Relaxed surfaces of SnSeBN (P21)

Miller indices refer to the conventional cell with roughly a = 15.2 Å, b = 4.3 Å, c = 5.0 Å, beta = 90.5°. A slab's termination, or an adsorbate's site, needn't be the most stable one. Unless it was free, the lattice is the bulk crystal's, which may come from another functional.

A (100) slab (4 B, 4 N, 4 Se and 4 Sn atoms), relaxed in r2SCAN+rVV10 with the first 4 atoms held:
16
Lattice="4.2779 0 0 0 4.9671 0 0 0 26.1428" pbc="T T F"
Sn 1.098 0.16 12.648
Se 3.237 1.953 12.933
Se 1.099 4.436 15.305
Sn 3.239 2.63 15.55
Sn 1.098 1.351 7.124
Se 3.237 4.534 7.409
Se 1.098 2.043 9.737
Sn 3.237 3.826 10.053
B 2.405 1.061 19.007
N 3.833 1.062 19.01
B 0.266 2.303 19.002
N 1.694 2.304 19.001
B 2.404 3.547 19.009
N 3.833 3.546 19.001
B 0.267 4.788 19.005
N 1.694 4.787 19.022

A (100) slab (4 B, 4 N, 4 Se and 4 Sn atoms), relaxed in r2SCAN+rVV10:
16
Lattice="4.2779 0 0 0 4.9671 0 0 0 26.9412" pbc="T T F"
Sn 1.082 0.618 7.218
Se 3.221 2.44 7.407
Se 1.083 4.932 9.835
Sn 3.222 3.099 10.019
N 3.766 4.099 13.445
B 0.2 0.374 13.47
N 1.627 0.374 13.496
B 2.338 1.616 13.477
N 3.766 1.615 13.485
B 0.199 2.858 13.465
N 1.627 2.858 13.456
B 2.339 4.1 13.471
Sn 1.083 1.375 16.923
Se 3.222 4.508 17.107
Se 1.083 2.033 19.534
Sn 3.221 3.855 19.724
